Relaxed structures: C2/c LaNbO4(22-1) on C2/m In2Ge2O7(110)

1 cell of LaNbO4(22-1) on 2 of In2Ge2O7(110), with [1-10] along [1-12]; the film is strained by +4.7% and −3.4% in the plane and −0.4% along its normal. The learned potential PET-MAD placed the film on the substrate, for up to three pairs of terminations. DFT then relaxed up to 6 Å on each side of the interface, with the rest of the substrate held and the rest of the film rigid, and the same atoms of each slab alone.

The interface (16 Ge, 16 In, 12 La, 12 Nb and 104 O atoms), relaxed in r2SCAN+rVV10:
160
Lattice="4.2245 5.485 0 -5.6525 5.485 0 0 0 53.76" pbc="T T F"
O -0.174 2.613 7.183
O -0.888 8.098 7.183
O -2.683 5.627 7.443
O 2.256 5.627 7.443
In -3.681 3.894 7.964
In 1.258 3.894 7.964
Ge -1.144 1.515 8.164
Ge -1.858 7 8.164
O -2.313 2.593 8.989
O -3.027 8.078 8.989
O -0.031 0.961 9.399
O -0.745 6.446 9.399
O 0.613 4.075 9.936
O -0.101 9.56 9.936
Ge -5.248 5.358 10.687
Ge -0.31 5.358 10.687
In -2.872 2.867 11.059
In 2.067 2.867 11.059
O -1.715 4.682 11.487
O 3.224 4.682 11.487
O -4.311 6.454 11.687
O 0.628 6.454 11.687
O -1.435 2.071 12.571
O 0.866 3.906 12.556
O -2.149 7.556 12.571
O 0.152 9.391 12.556
In -2.856 5.627 13.097
In 2.082 5.627 13.097
Ge -0.464 3.225 13.473
Ge -1.178 8.71 13.473
O -1.435 4.422 14.316
O -2.149 9.907 14.316
O 0.327 2.309 14.706
O -0.387 7.794 14.706
O -3.563 5.682 15.097
O 1.376 5.682 15.097
Ge -4.534 6.879 15.94
Ge 0.404 6.879 15.94
In -2.142 4.477 16.315
In 2.797 4.477 16.315
O -3.563 8.032 16.842
O 1.376 8.032 16.842
O -0.212 0.713 16.857
O -0.926 6.198 16.857
O -0.721 3.659 17.821
O -3.358 5.494 17.806
O 1.58 5.494 17.806
O -1.435 9.144 17.821
In -1.428 1.73 18.347
In -2.142 7.215 18.347
Ge -4.688 4.813 18.723
Ge 0.25 4.813 18.723
O -0.007 0.525 19.566
O -0.721 6.01 19.566
O -3.897 3.897 19.956
O 1.041 3.897 19.956
O -2.849 7.269 20.347
O 2.09 7.269 20.347
Ge 1.832 2.982 21.19
Ge 1.118 8.467 21.19
In -1.428 6.065 21.565
In 3.511 6.065 21.565
O 0.502 2.301 22.107
O -2.135 4.135 22.092
O 2.804 4.135 22.092
O -0.212 7.786 22.107
O 0.02 5.29 22.913
O -4.868 5.216 22.985
O -2.574 6.974 23.232
O 2.367 7.037 23.159
In -0.627 3.361 23.553
In -1.414 8.801 23.563
Ge -3.97 6.283 24.043
Ge 0.977 6.329 23.972
O 0.669 2.006 24.792
O 0.1 7.615 24.811
O 1.441 4.986 24.975
O -3.519 5.248 25.409
O -1.103 3.77 25.548
O -1.932 9.222 25.536
Ge 2.461 4.677 26.377
Ge -2.16 4.844 26.437
In -0.059 2.288 26.725
In -0.475 8.225 26.737
O 2.689 6.276 27.062
O -1.407 6.249 27.198
O 1.52 3.592 27.366
O -2.795 3.683 27.63
O -1.242 9.674 28.018
O -0.073 2.18 28.832
O 0.407 5.039 29.481
La 1.915 6.983 29.541
O -2.751 7.948 29.459
Nb 1.218 3.31 29.643
La -1.837 5.717 29.661
Nb -1.205 9.454 29.855
O -0.266 7.794 30.044
O 2.791 4.885 30.345
O -4.13 5.245 30.338
O -1.633 3.422 30.949
O 1.067 2.799 31.43
O -1.808 6.368 31.971
O 1.186 6.815 32.046
O -1.313 9.229 32.166
Nb -0.482 7.529 32.585
La -4.141 6.04 32.658
Nb -1.476 3.051 32.758
La 2.107 4.589 32.758
O -0.71 1.329 33.159
O -3.172 3.745 33.34
O -0.245 4.288 33.411
O -3.272 7.874 34.077
O -0.476 7.154 34.392
O 2.079 5.33 35.048
O -4.827 5.78 35.09
O -1.596 2.759 35.318
Nb -0.844 1.025 35.651
La -0.223 4.981 35.746
La 0.393 9.013 35.792
Nb -3.214 7.487 35.888
O -2.461 5.755 36.217
O 0.767 2.73 36.446
O -1.91 8.666 36.488
O 0.647 6.838 37.145
O 3.443 6.118 37.46
O -3.879 4.293 38.117
O -0.908 4.744 38.159
O -3.329 7.208 38.387
Nb -2.577 5.474 38.72
La -1.957 9.43 38.814
La 0.087 2.492 38.861
Nb 0.705 6.45 38.957
O 1.458 4.719 39.286
O -0.966 7.179 39.514
O 2.009 7.629 39.557
O -5.311 5.802 40.214
O -2.515 5.082 40.528
O 0.081 3.19 41.184
O -2.64 9.213 41.24
O 0.578 6.133 41.433
La -2.275 2.909 41.844
Nb 1.329 4.408 41.822
La -1.627 6.947 41.933
Nb -5.28 5.416 42.018
O -0.262 9.205 42.294
O 2.909 6.137 42.589
O -3.954 6.587 42.672
O -1.295 4.697 43.18
O 1.461 4.023 43.639
O -1.755 7.773 44.174
O 1.23 8.006 44.275
O -1.167 10.707 44.547
La 2.215 6.014 44.914
La -3.912 7.139 44.902
Nb -0.401 8.94 44.913
Nb -1.211 4.251 44.987
O -0.518 2.474 45.35
O -2.898 4.912 45.522
O 0.057 5.309 45.738
O -0.79 8.648 46.582

The strained slab of C2/c LaNbO4(22-1) alone (12 La, 12 Nb and 48 O atoms), relaxed in r2SCAN+rVV10:
72
Lattice="4.2245 5.485 0 -5.6525 5.485 0 0 0 32" pbc="T T F"
O -0.846 9.825 6.695
O -0.182 2.157 7.551
O -2.881 8.066 7.775
O 0.38 5 7.912
Nb 1.073 3.229 8.307
La -1.856 5.874 8.385
La 1.908 6.954 8.386
Nb -1.165 9.532 8.366
O -0.358 7.789 8.754
O 2.844 4.95 9.035
O -4.018 5.209 9.085
O -1.572 3.472 9.652
O 1.139 2.774 10.114
O -1.816 6.401 10.645
O 1.184 6.844 10.724
O -1.291 9.275 11.018
Nb -0.495 7.576 11.294
La 2.142 4.585 11.449
La -4.149 6.02 11.365
Nb -1.452 3.077 11.47
O -0.71 1.348 11.853
O -3.139 3.755 12.05
O -0.214 4.308 12.105
O -3.261 7.884 12.776
O -0.466 7.164 13.091
O 2.09 5.339 13.747
O -4.816 5.79 13.79
O -1.586 2.768 14.018
Nb -0.833 1.035 14.351
La -0.213 4.991 14.445
La 0.403 9.022 14.492
Nb -3.204 7.496 14.587
O -2.451 5.765 14.917
O 0.778 2.74 15.145
O -1.9 8.675 15.187
O 0.658 6.847 15.845
O 3.453 6.127 16.159
O -3.869 4.302 16.816
O -0.897 4.753 16.858
O -3.319 7.217 17.086
Nb -2.567 5.484 17.419
La -1.946 9.439 17.514
La 0.097 2.501 17.56
Nb 0.715 6.46 17.656
O 1.468 4.729 17.985
O -0.956 7.188 18.213
O -2.206 2.154 18.256
O -5.301 5.811 18.913
O -2.505 5.091 19.227
O 0.092 3.199 19.883
O -2.63 9.222 19.939
O 0.588 6.143 20.132
La -2.265 2.918 20.543
Nb 1.34 4.417 20.522
La -1.616 6.957 20.632
Nb -5.27 5.425 20.717
O -0.252 9.215 20.993
O 2.919 6.146 21.288
O -3.943 6.596 21.371
O -1.285 4.706 21.88
O 1.471 4.032 22.338
O -1.744 7.783 22.873
O 1.241 8.015 22.974
O -5.381 5.231 23.246
La 2.225 6.024 23.613
La -3.902 7.149 23.602
Nb -0.391 8.949 23.612
Nb -1.201 4.26 23.686
O -0.508 2.483 24.049
O -2.888 4.922 24.221
O 0.068 5.318 24.437
O -0.78 8.657 25.281
